Relaxed structures: amorphous In56Mg21Ga16Zn7 oxide

A learned potential made each cell by melting and quenching, and DFT then relaxed it at 0 K.

A cell of the glass, with its volume free (Ga7In23Mg9O57Zn3), relaxed in r2SCAN+rVV10:
99
Lattice="10.7213 0 0 0 10.7213 0 0 0 10.7213" pbc="T T T"
O 1.888 1.762 0.127
O 1.146 4.608 0.082
O 10.292 10.425 0.058
O 8.305 5.204 0.403
O 5.518 6.303 0.425
O 4.995 8.907 0.6
O 7.444 0.574 0.734
O 9.761 2.708 0.773
Mg 3.581 10.287 0.824
Ga 0.9 2.986 1.021
In 0.491 8.828 1.097
O 6.619 3.256 1.224
Mg 3.854 7.277 1.183
Mg 9.336 0.85 1.332
Zn 5.707 1.604 1.361
Mg 7.17 6.604 1.474
In 7.083 9.484 1.598
O 0.191 6.757 1.721
In 8.445 3.879 2.104
O 2.285 8.915 2.096
O 9.289 9.043 2.211
O 4.4 0.525 2.384
O 3.453 5.862 2.496
O 1.855 3.07 2.64
In 1.468 5.335 2.773
O 6.305 8.053 2.865
O 10.206 0.984 3.088
O 10.353 4.364 3.078
O 8.035 5.866 3.144
Zn 9.643 7.144 3.085
O 7.217 0.052 3.52
In 3.551 2.024 3.634
O 5.145 3.391 3.59
Ga 4.286 4.998 3.905
Ga 1.939 8.534 3.91
O 8.312 3.08 4.011
In 5.264 9.92 3.984
In 9.256 10.145 4.074
In 0.228 2.569 4.241
O 1.284 6.839 4.309
In 6.692 2.011 4.531
In 7.046 7.117 4.625
O 3.586 8.844 4.601
Mg 8.942 4.783 4.759
O 9.05 7.866 4.757
O 0.668 9.537 4.923
O 4.964 0.999 5.043
O 2.897 4.37 4.993
O 5.184 6.174 5.044
O 2.153 1.744 5.122
O 10.641 4.431 5.679
O 6.074 8.72 5.654
O 7.68 5.562 6.145
In 1.711 5.694 6.086
O 8.751 10.149 6.128
O 10.575 1.612 6.214
In 1.595 0.147 6.361
In 4.215 8.049 6.446
In 10.158 8.42 6.448
O 7.714 2.027 6.494
Mg 3.053 2.87 6.595
O 4.975 3.297 6.798
In 5.441 5.259 6.926
Ga 9.111 0.943 7.23
O 3.575 6.265 7.335
O 0.795 7.103 7.307
O 2.9 9.408 7.284
In 6.944 9.598 7.272
Ga 6.22 2.213 7.537
In 10.665 3.465 7.473
O 1.88 4.15 7.707
O 8.525 7.869 7.828
O 5.652 0.5 7.896
Ga 8.214 6.023 7.875
O 0.207 9.92 7.921
O 2.572 1.359 8.025
O 5.381 8.574 8.388
O 6.52 5.798 8.647
Mg 3.958 10.487 8.637
O 9.951 1.977 8.734
O 9.463 4.865 8.683
O 8.12 10.68 8.662
In 1.778 8.288 8.771
O 6.968 2.762 9.185
In 2.676 5.232 9.326
In 0.901 0.655 9.402
In 9.125 9.101 9.534
O 4.19 3.932 9.647
Mg 6.607 0.806 9.707
Zn 3.451 2.213 9.776
Mg 8.791 3.207 9.808
Ga 5.795 7.785 9.992
O 10.692 7.794 9.972
O 2.386 9.9 9.99
O 2.798 7.064 10.168
In 6.076 4.437 10.318
O 4.715 0.88 10.385
In 10.217 5.866 10.593
O 7.59 8.12 10.692

A cell of the glass, with its volume free (Ga6In24Mg9O57Zn3), relaxed in r2SCAN+rVV10:
99
Lattice="10.7978 0 0 0 10.7978 0 0 0 10.7978" pbc="T T T"
O 10.642 1.847 0.141
O 6.227 9.231 0.083
O 3.33 2.599 0.241
In 1.297 3.226 0.192
Ga 5.065 5.003 0.201
O 6.527 6.155 0.195
O 2.088 10.152 0.225
Mg 6.463 0.629 0.323
O 3.827 6.431 0.315
In 8.809 2.815 0.427
Zn 8.128 8.702 0.528
Zn 3.163 0.748 0.804
Ga 9.887 6.19 0.936
O 0.707 7.194 1.159
In 0.553 9.308 1.214
O 9.05 4.591 1.503
O 1.983 4.539 1.637
O 4.85 0.298 1.66
O 7.412 1.892 1.707
O 5.338 4.36 1.882
Mg 7.046 5.889 2.114
O 8.665 7.187 2.073
Mg 5.763 9.399 2.19
O 7.772 9.836 2.181
In 3.543 3.537 2.547
O 2.575 1.631 2.591
In 1.643 6.173 2.807
Zn 6.529 2.989 3.032
O 6.053 7.535 3.028
In 8.52 0.682 3.144
O 2.848 7.813 3.102
O 0.364 10.043 3.128
Ga 4.226 0.722 3.428
O 9.937 2.233 3.486
Mg 9.433 4.246 3.454
O 7.389 4.637 3.648
In 8.037 8.277 3.676
O 10.745 5.712 3.808
In 1.013 1.27 3.888
O 4.791 2.476 3.898
O 5.532 10.266 4.081
O 3.163 5.116 4.201
In 4.47 6.912 4.247
In 1.733 9.017 4.414
O 7.403 1.745 4.619
O 2.837 10.785 4.665
O 8.372 9.907 4.946
O 8.295 6.884 5.313
O 1.593 2.682 5.439
Ga 7.417 5.047 5.439
O 10.735 0.606 5.602
O 9.203 4.304 5.584
Mg 4.378 9.914 5.606
Ga 6.857 0.179 5.674
O 5.8 6.182 5.741
O 3.44 8.18 5.69
In 9.263 2.223 5.835
Mg 5.282 2.719 5.775
Ga 2.434 4.255 5.752
In 10.304 6.256 5.773
O 0.511 8.237 5.96
O 5.149 0.931 6.395
Mg 9.895 9.866 6.436
O 1.339 5.487 6.641
O 6.005 9.474 6.701
O 3.876 3.697 6.811
O 6.655 3.837 6.784
In 7.233 7.888 6.824
O 8.019 0.977 7.044
In 1.237 1.322 7.118
In 2.273 7.395 7.196
In 5.089 5.292 7.544
O 10.397 2.49 7.721
O 8.756 8.926 7.677
O 9.626 6.156 7.852
O 0.338 10.415 8.214
In 4.981 10.687 8.218
O 2.891 0.904 8.301
In 7.265 2.342 8.435
In 10.688 4.409 8.354
O 3.567 6.376 8.447
O 6.381 6.841 8.393
O 3.865 9.093 8.774
In 10.128 8.206 8.945
In 3.739 2.756 8.959
O 1.354 7.858 9.042
O 1.947 3.954 9.072
Mg 2.073 9.898 9.136
O 8.482 3.843 9.33
O 5.535 1.448 9.394
O 5.299 4.165 9.369
In 7.852 5.764 9.378
Mg 9.919 0.51 9.58
In 5.049 7.764 9.915
O 8.109 1.174 10.006
In 2.05 6.113 10.106
O 9.006 7.139 10.344
O 0.152 5.137 10.39
O 9.829 9.605 10.642

A cell of the glass, with its volume free (Ga7In23Mg8O56Zn3), relaxed in r2SCAN+rVV10:
97
Lattice="10.7747 0 0 0 10.7747 0 0 0 10.7747" pbc="T T T"
In 3.268 5.253 0.131
In 5.935 2.475 0.339
O 7.897 6.555 0.417
Zn 0.466 3.345 0.655
Mg 6.198 10.169 0.948
Ga 10.617 0.189 1.09
O 4.36 3.745 1.094
O 3.078 7.509 1.12
In 3.034 9.624 1.076
O 7.21 3.826 1.343
O 10.487 7.691 1.321
O 9.816 4.592 1.397
O 1.763 4.658 1.433
O 6.934 1.046 1.619
O 10.702 1.897 1.722
In 8.467 8.127 1.708
Mg 0.365 5.957 1.958
O 6.36 8.444 1.997
O 1.264 10.136 1.964
O 9.331 10.142 2.237
O 4.558 10.5 2.158
Mg 5.572 4.377 2.524
O 2.662 1.917 2.705
Ga 2.886 3.783 2.716
Mg 0.291 8.747 2.942
Ga 8.14 0.675 2.956
In 8.618 3.841 3.005
Zn 3.052 6.848 2.96
Ga 4.227 1.173 3.317
O 3.935 5.2 3.292
O 1.093 6.95 3.512
O 5.189 2.688 3.646
In 0.671 1.924 3.664
O 8.749 7.412 3.716
In 5.392 9.116 3.741
O 9.121 1.992 3.852
O 6.868 4.676 3.916
O 1.504 3.822 4.12
O 3.586 8.207 4.246
O 7.243 10.444 4.28
O 4.561 0.139 4.838
O 10.494 9.093 4.83
O 9.432 4.828 4.88
In 7.538 6.194 5.081
In 10.618 6.593 5.09
O 1.388 0.78 5.195
O 6.384 7.975 5.302
In 8.45 8.99 5.266
In 5.638 3.61 5.463
Mg 6.291 0.355 5.968
In 2.401 4.077 5.965
In 2.876 7.546 6.023
Ga 0.469 10.212 6.02
O 4.316 5.061 6.21
In 3.141 0.411 6.447
O 9.051 7.155 6.391
O 1.451 6.096 6.47
O 6.551 2.127 6.585
O 7.066 4.87 6.734
O 3.543 2.459 6.766
O 1.916 9.305 6.848
In 9.184 4.204 6.892
O 0.546 3.593 7.032
O 7.627 9.854 7.08
In 5.962 8.513 7.287
O 4.91 10.34 7.344
O 10.285 0.098 7.451
O 4.172 7.437 7.625
In 5.33 5.365 8.131
O 8.997 2.628 8.208
O 1.891 0.829 8.267
Mg 0.078 1.948 8.276
Ga 7.189 2.396 8.266
Mg 8.893 7.175 8.331
In 0.991 5.02 8.538
O 6.894 7.141 8.503
O 9.584 5.367 8.804
Ga 0.776 10.113 8.763
In 3.015 2.453 8.947
O 3.322 4.499 8.852
O 10.133 8.603 8.929
In 8.62 10.279 9.002
Zn 5.177 0.096 9.138
O 6.985 0.931 9.39
O 6.564 3.816 9.363
In 3.337 7.852 9.48
O 1.033 3.157 9.647
O 1.671 6.485 9.781
O 10.382 0.327 10.042
O 4.804 6.33 10.023
O 1.89 9.265 10.009
O 4.343 1.459 10.17
O 4.803 9.287 10.31
Mg 0.445 7.885 10.372
In 8.345 4.704 10.528
In 6.303 7.643 10.549
O 7.672 9.301 10.622

A cell of the glass, with its volume free (Ga7In23Mg9O57Zn3), relaxed in r2SCAN+rVV10:
99
Lattice="10.8548 0 0 0 10.8548 0 0 0 10.8548" pbc="T T T"
O 9.951 5.498 0.037
Mg 1.201 5.774 0.004
O 4.299 1.03 0.374
O 3.059 6.557 0.509
O 8.316 8.277 0.486
O 5.124 9.363 0.697
O 7.324 0.644 0.804
O 0.457 7.707 0.798
Mg 4.55 5.243 0.898
In 8.435 2.408 0.958
O 10.529 2.533 1.242
O 10.299 10.337 1.205
O 2.417 9.472 1.454
Ga 3.86 10.551 1.576
Ga 1.552 3.473 1.742
O 3.47 3.785 1.712
In 6.581 7.991 1.74
Ga 9.741 5.412 1.859
O 2.01 1.704 2.232
In 2.078 7.511 2.153
O 8.495 4.072 2.281
O 0.723 5.074 2.292
O 5.749 5.688 2.47
In 9.701 8.684 2.478
In 0.066 0.907 2.639
O 8.863 6.776 2.754
In 6.733 0.573 2.916
O 6.004 2.67 2.916
O 7.681 9.422 2.96
In 3.919 2.316 3.145
Ga 6.813 4.308 3.078
O 4.618 0.24 3.181
O 8.689 1.516 3.2
O 3.013 6.209 3.503
O 5.348 8.187 3.504
O 0.666 7.68 3.706
Ga 4.758 6.497 3.887
O 10.319 10.16 4.041
O 0.243 2.225 4.3
In 9.305 3.333 4.449
O 2.271 10.733 4.54
In 1.3 5.727 4.625
O 7.574 4.71 4.707
Zn 8.84 6.401 4.748
Mg 6.824 8.848 4.74
In 8.787 0.296 5.048
O 3.073 2.638 5.039
O 10.242 5.102 4.953
O 6.719 0.05 5.056
In 1.078 9.186 5.094
Ga 1.634 1.483 5.225
Mg 4.082 10.123 5.179
O 5.206 6.136 5.632
O 8.333 7.974 5.623
O 2.992 8.367 6
O 8.753 2.173 6.069
Mg 6.448 4.756 6.26
O 5.616 9.006 6.314
O 2.031 5.527 6.525
Ga 4.566 7.564 6.612
Mg 4.005 2.43 6.743
O 0.315 8.328 6.749
O 4.06 0.413 6.831
O 5.719 3.122 6.842
O 0.885 0.829 6.859
O 8.648 10.54 7.104
In 6.343 10.729 7.289
In 9.263 8.544 7.426
In 9.842 1.463 7.626
In 1.887 7.36 7.69
Mg 1.469 4.373 8.016
O 7.065 5.08 8.099
In 2.5 0.317 8.172
O 2.766 2.689 8.3
O 10.517 3.476 8.373
O 4.216 7.005 8.352
In 6.407 3.076 8.792
O 8.763 6.99 8.752
O 5.886 1.129 8.856
In 9.025 4.901 9.05
Zn 5.474 5.695 9.037
O 0.943 6.109 8.997
O 2.518 9.114 9.134
O 6.935 9.598 9.209
O 10.217 9.199 9.391
O 9.405 1.208 9.649
Zn 7.209 7.74 9.664
O 1.61 0.752 10.006
In 0.262 2.332 10.112
O 4.937 4.127 10.078
O 7.896 3.521 10.175
Mg 9.93 7.419 10.291
In 4.016 8.069 10.252
Mg 5.855 0.063 10.441
In 3.45 2.673 10.351
In 8.696 10.249 10.454
O 1.655 3.799 10.68
O 5.803 6.849 10.713
In 1.008 9.66 10.682

A cell of the glass, with its volume free (Ga6In24Mg9O57Zn3), relaxed in r2SCAN+rVV10:
99
Lattice="10.7641 0 0 0 10.7641 0 0 0 10.7641" pbc="T T T"
O 10.681 9.23 0.088
O 9.431 1.549 0.168
O 10.656 6.021 0.359
Mg 2.285 3.899 0.541
In 5.442 2.747 0.725
In 6.269 8.631 0.679
O 8.003 7.277 0.79
In 3.601 6.695 0.85
O 3.468 2.384 1.023
O 8.429 4.566 1.035
O 7.721 10.169 1.129
Ga 2.074 1.241 1.337
O 0.877 2.677 1.316
O 4.875 10.345 1.548
O 5.62 4.559 1.863
Ga 9.322 6.271 1.9
Mg 0.539 9.143 1.998
In 8.927 1.1 2.122
O 6.795 1.965 2.112
O 2.7 5.209 2.06
O 4.988 7.692 2.121
O 2.194 8.03 2.229
O 2.094 10.724 2.62
O 10.097 7.784 2.825
In 7.377 3.953 2.899
In 6.41 0.015 2.985
Zn 0.433 3.416 3.015
In 3.676 9.331 3.043
O 10.305 10.518 2.985
O 9.275 2.913 3.112
O 10.573 5.211 3.111
Mg 4.157 4.61 3.344
O 7.99 5.97 3.36
In 1.42 6.486 3.36
Mg 6.253 7.066 3.523
O 6.983 8.852 3.706
In 8.978 9.205 4.024
Zn 0.986 0.417 4.198
O 8.137 0.579 4.176
O 4.8 0.165 4.333
O 0.849 2.322 4.531
O 4.14 2.987 4.494
O 5.376 5.665 4.571
O 2.476 5.319 4.8
O 4.265 8.392 4.824
In 9.481 5.762 4.866
O 7.297 3.365 4.996
In 9.211 2.3 5.089
O 0.369 6.969 5.3
In 5.674 1.973 5.398
In 2.445 3.183 5.624
O 1.401 9.935 5.572
In 3.916 6.577 5.777
Ga 5.075 9.752 5.841
Mg 6.383 4.881 6.095
O 9.079 8.958 6.155
O 10.422 4.319 6.343
O 8.051 5.95 6.35
O 6.429 0.335 6.425
Mg 1.288 5.732 6.598
O 9.668 1.377 6.818
In 0.416 8.438 6.79
Zn 8.36 10.692 6.903
Ga 2.189 10.762 7.043
O 1.911 1.794 7.171
O 5.714 3.233 7.197
O 2.582 7.356 7.209
O 2.558 4.41 7.32
O 5.859 8.657 7.262
O 3.953 10.395 7.262
In 7.651 7.704 7.443
O 5.147 6.008 7.452
In 0.173 2.75 7.845
Mg 9.264 5.216 7.811
O 0.036 6.615 8.163
O 1.039 9.849 8.242
Mg 5.733 10.641 8.3
In 4.298 4.361 8.474
In 7.116 2.545 8.642
In 4.269 7.784 8.576
O 7.62 0.558 8.697
O 8.988 3.491 8.754
O 8.736 8.906 8.833
O 8.066 6.242 8.983
O 0.841 3.84 9.548
Mg 1.394 5.897 9.505
O 5.242 1.421 9.756
O 6.026 3.935 9.817
O 5.084 9.452 9.76
Ga 1.53 9.344 9.929
In 9.599 7.411 9.979
O 2.501 7.769 10.007
O 3.178 5.142 10.084
In 8.896 10.496 10.136
O 5.342 6.946 10.306
O 2.417 0.09 10.598
Ga 4.281 0.124 10.629
In 6.92 5.617 10.657
In 9.942 3.598 10.757

A cell of the glass, with its volume free (Ga7In23Mg9O57Zn3), relaxed in r2SCAN+rVV10:
99
Lattice="10.786 0 0 0 10.786 0 0 0 10.786" pbc="T T T"
O 7.199 10.775 0.023
O 1.956 1.367 0.143
O 4.799 2.357 0.145
O 10.016 1.937 0.337
In 3.515 8.126 0.599
In 9.42 6.067 0.807
O 3.938 10.243 0.832
In 1.009 3.168 0.881
O 10.686 10.185 0.852
O 2.888 4.163 1.092
Mg 6.251 6.793 1.057
O 1.606 7.671 1.148
Mg 6.787 3.904 1.242
In 8.28 1.191 1.341
Mg 3.56 1.339 1.3
In 5.947 9.787 1.35
O 10.717 4.699 1.673
O 7.665 5.668 1.914
O 4.478 6.927 2.036
Ga 0.192 0.052 2.517
O 6.781 8.324 2.521
O 8.001 2.842 2.603
O 10.01 7.016 2.686
O 6.426 0.492 2.81
In 3.725 5.076 2.756
O 0.597 1.91 2.87
O 5.551 4.032 2.864
Zn 0.929 7.991 2.908
O 9.19 0.255 3.018
O 3.573 1.916 3.128
Mg 8.199 7.282 3.34
Ga 0.074 5.394 3.4
Mg 7.545 4.563 3.628
O 1.218 9.766 3.577
In 5.542 2.09 3.831
O 1.836 4.34 3.818
Mg 5.378 7.583 3.835
Ga 2.043 2.445 3.976
In 9.354 2.111 4.124
Mg 7.561 10.057 4.119
O 9.451 4.559 4.298
O 4.087 6.17 4.588
O 6.886 6.288 4.634
O 0.862 6.705 4.65
O 8.632 8.496 4.858
O 5.939 9.086 5.029
O 6.824 3.376 5.128
Zn 1.668 10.361 5.338
O 8.251 0.621 5.49
O 1.959 1.5 5.521
Zn 10.288 7.835 5.549
In 2.353 5.497 5.63
In 5.521 4.977 5.666
O 5.183 1.279 5.912
O 10.133 2.502 5.973
O 3.784 3.845 6
In 7.318 7.693 6.345
In 9.671 4.563 6.37
O 0.18 9.45 6.498
O 2.939 9.738 6.628
In 4.952 10.038 6.583
In 7.214 2.014 6.688
O 9.258 6.542 6.888
O 0.963 4.457 6.951
Ga 4.155 2.394 7.076
In 1.036 2.28 7.233
In 9.297 10.553 7.236
O 2.702 6.732 7.263
O 6.109 5.872 7.473
O 8.337 3.584 7.69
O 5.824 8.447 7.661
In 1.686 8.556 7.793
O 5.681 2.957 8.085
O 8.444 8.73 8.074
O 7.587 0.593 8.185
O 2.836 1.826 8.207
O 10.43 1.255 8.52
In 4.536 7.002 8.459
O 5.031 10.78 8.707
In 1.572 5.44 8.754
Ga 9.332 7.173 8.778
In 6.894 4.616 8.949
O 0.463 7.206 8.938
O 3.565 5.182 9.233
Mg 6.792 9.407 9.165
O 3.239 8.384 9.344
In 9.45 3.093 9.43
O 1.202 9.959 9.368
In 3.144 0.019 9.482
In 6.203 1.491 9.609
O 8.788 5.428 9.582
O 0.603 3.858 9.664
Ga 0.324 0.598 10.255
O 7.559 2.946 10.433
Ga 4.185 4.076 10.554
O 9.29 7.842 10.571
O 5.761 8.197 10.564
O 5.786 5.09 10.726
Mg 0.36 8.527 10.673
